Relaxed structures: P-3m1 MgO2H2(0001) on P-3m1 SrMg2N2(0001)

4 cells of MgO2H2(0001) on 3 of SrMg2N2(0001), with [2-1-10] along [1-100]; the film is strained by +0.0% and +0.0% in the plane and +0.2% along its normal. The learned potential PET-MAD placed the film on the substrate, for up to three pairs of terminations. DFT then relaxed up to 6 Å on each side of the interface, with the rest of the substrate held and the rest of the film rigid, and the same atoms of each slab alone.

The interface (32 H, 34 Mg, 18 N, 32 O and 9 Sr atoms), relaxed in r2SCAN+rVV10:
125
Lattice="0 6.24 0 -5.404 -3.12 0 0 0 50.4" pbc="T T F"
Mg -3.603 -2.079 7.112
Mg -1.802 1.041 7.112
Mg -0.001 4.161 7.112
N -1.802 -1.041 7.696
N -3.603 2.079 7.696
N 0 2.079 7.696
Sr -5.395 -3.114 9.466
Sr -3.594 0.006 9.466
Sr -1.792 3.126 9.466
N -5.402 1.04 11.256
N -1.799 1.04 11.256
N -3.601 4.16 11.256
Mg -1.801 -1.04 11.806
Mg -3.603 2.08 11.806
Mg 0 2.08 11.806
Mg -3.603 -2.08 13.46
Mg -1.801 1.04 13.46
Mg 0 4.16 13.46
N -1.801 -1.04 14.021
N -3.603 2.08 14.021
N 0 2.08 14.021
Sr -3.603 0 15.8
Sr 0 0 15.8
Sr -1.801 3.12 15.8
N -3.603 -2.08 17.579
N -1.801 1.04 17.579
N 0 4.16 17.579
Mg -1.801 -1.04 18.14
Mg -3.603 2.08 18.14
Mg 0 2.08 18.14
Mg -3.604 -2.078 19.792
Mg -1.792 1.036 19.798
Mg -0.01 4.161 19.798
N -3.602 2.084 20.352
N -0.003 2.08 20.358
N -1.801 5.198 20.358
Sr -3.607 0.022 22.099
Sr -1.832 3.092 22.138
Sr -5.37 3.099 22.155
N -1.792 1.012 23.823
N -0.014 4.14 23.823
N -3.615 -1.781 23.873
Mg -0.123 2.159 24.506
Mg -1.699 5.243 24.479
H -3.628 3.725 24.597
Mg -3.599 1.515 24.858
H -3.593 -0.816 25.498
H -1.373 1.054 25.5
H -0.459 4.238 25.575
O -3.613 -0.239 26.311
O -0.903 1.339 26.367
O -3.686 2.705 26.417
O -1.032 4.466 26.381
Mg -4.529 -1.955 27.433
Mg -1.922 2.831 27.413
Mg -1.846 -0.264 27.547
Mg -4.577 1.312 27.577
O -0.056 2.802 28.446
O -2.756 4.399 28.498
O -2.763 1.245 28.559
O -0.084 5.959 28.584
H -0.062 2.809 29.408
H -2.722 1.19 29.518
H -2.777 4.355 29.458
H -0.094 6.019 29.543
H -3.68 -0.326 30.104
H -0.964 1.314 30.106
H -3.661 2.77 30.105
H -0.963 4.393 30.104
O -3.668 -0.301 31.065
O -0.966 1.259 31.065
O -3.668 2.819 31.065
O -0.966 4.379 31.065
Mg -4.568 -1.861 32.104
Mg -1.866 -0.301 32.104
Mg -4.568 1.259 32.104
Mg -1.866 2.819 32.104
O -2.766 1.258 33.141
O -0.064 2.818 33.141
O -2.766 4.378 33.141
O -0.064 5.938 33.141
H -2.766 1.257 34.106
H -0.064 2.817 34.106
H -2.766 4.377 34.106
H -0.064 5.937 34.106
H -3.668 -0.301 34.684
H -0.966 1.258 34.684
H -3.668 2.818 34.684
H -0.966 4.378 34.684
O -3.668 -0.301 35.649
O -0.966 1.259 35.649
O -3.668 2.819 35.649
O -0.966 4.379 35.649
Mg -4.568 -1.861 36.688
Mg -1.866 -0.301 36.688
Mg -4.568 1.259 36.688
Mg -1.866 2.819 36.688
O -2.766 1.258 37.725
O -0.064 2.818 37.725
O -2.766 4.378 37.725
O -0.064 5.938 37.725
H -2.766 1.257 38.69
H -0.064 2.817 38.69
H -2.766 4.377 38.69
H -0.064 5.937 38.69
H -3.674 -0.304 39.319
H -0.972 1.256 39.319
H -3.674 2.816 39.319
H -0.972 4.376 39.319
O -3.669 -0.305 40.277
O -0.967 1.255 40.277
O -3.669 2.815 40.277
O -0.967 4.375 40.277
Mg -4.57 -1.863 41.322
Mg -1.868 -0.303 41.322
Mg -4.57 1.257 41.322
Mg -1.868 2.817 41.322
O -2.769 1.255 42.344
O -0.067 2.815 42.344
O -2.769 4.375 42.344
O -0.067 5.935 42.344
H -2.762 1.252 43.299
H -0.06 2.812 43.299
H -2.762 4.372 43.299
H -0.06 5.932 43.299

The strained slab of P-3m1 MgO2H2(0001) alone (32 H, 16 Mg and 32 O atoms), relaxed in r2SCAN+rVV10:
80
Lattice="0 6.24 0 -5.404 -3.12 0 0 0 32" pbc="T T F"
H -3.668 -0.303 7.093
H -0.966 1.257 7.093
H -3.668 2.817 7.093
H -0.966 4.377 7.093
O -3.67 -0.301 8.049
O -0.968 1.259 8.049
O -3.67 2.819 8.049
O -0.968 4.379 8.049
Mg -4.571 -1.861 9.08
Mg -1.869 -0.301 9.08
Mg -4.571 1.259 9.08
Mg -1.869 2.819 9.08
O -2.77 1.259 10.122
O -0.068 2.819 10.122
O -2.77 4.379 10.122
O -0.068 5.939 10.122
H -2.77 1.259 11.083
H -0.068 2.819 11.083
H -2.77 4.379 11.083
H -0.068 5.939 11.083
H -3.673 -0.301 11.707
H -0.971 1.259 11.707
H -3.673 2.819 11.707
H -0.971 4.379 11.707
O -3.674 -0.301 12.668
O -0.972 1.259 12.668
O -3.674 2.819 12.668
O -0.972 4.379 12.668
Mg -4.574 -1.861 13.707
Mg -1.871 -0.301 13.707
Mg -4.574 1.259 13.707
Mg -1.871 2.819 13.707
O -2.772 1.258 14.744
O -0.07 2.818 14.744
O -2.772 4.378 14.744
O -0.07 5.938 14.744
H -2.772 1.257 15.709
H -0.07 2.817 15.709
H -2.772 4.377 15.709
H -0.07 5.937 15.709
H -3.673 -0.302 16.288
H -0.971 1.258 16.288
H -3.673 2.818 16.288
H -0.971 4.378 16.288
O -3.674 -0.301 17.253
O -0.972 1.259 17.253
O -3.674 2.819 17.253
O -0.972 4.379 17.253
Mg -4.574 -1.861 18.291
Mg -1.871 -0.301 18.291
Mg -4.574 1.259 18.291
Mg -1.871 2.819 18.291
O -2.772 1.258 19.328
O -0.07 2.818 19.328
O -2.772 4.378 19.328
O -0.07 5.938 19.328
H -2.772 1.257 20.293
H -0.07 2.817 20.293
H -2.772 4.377 20.293
H -0.07 5.937 20.293
H -3.68 -0.304 20.922
H -0.978 1.256 20.922
H -3.68 2.816 20.922
H -0.978 4.376 20.922
O -3.675 -0.305 21.881
O -0.973 1.255 21.881
O -3.675 2.815 21.881
O -0.973 4.375 21.881
Mg -4.575 -1.864 22.926
Mg -1.873 -0.304 22.926
Mg -4.575 1.256 22.926
Mg -1.873 2.816 22.926
O -2.774 1.255 23.948
O -0.072 2.815 23.948
O -2.774 4.375 23.948
O -0.072 5.935 23.948
H -2.767 1.252 24.903
H -0.065 2.812 24.903
H -2.767 4.372 24.903
H -0.065 5.932 24.903
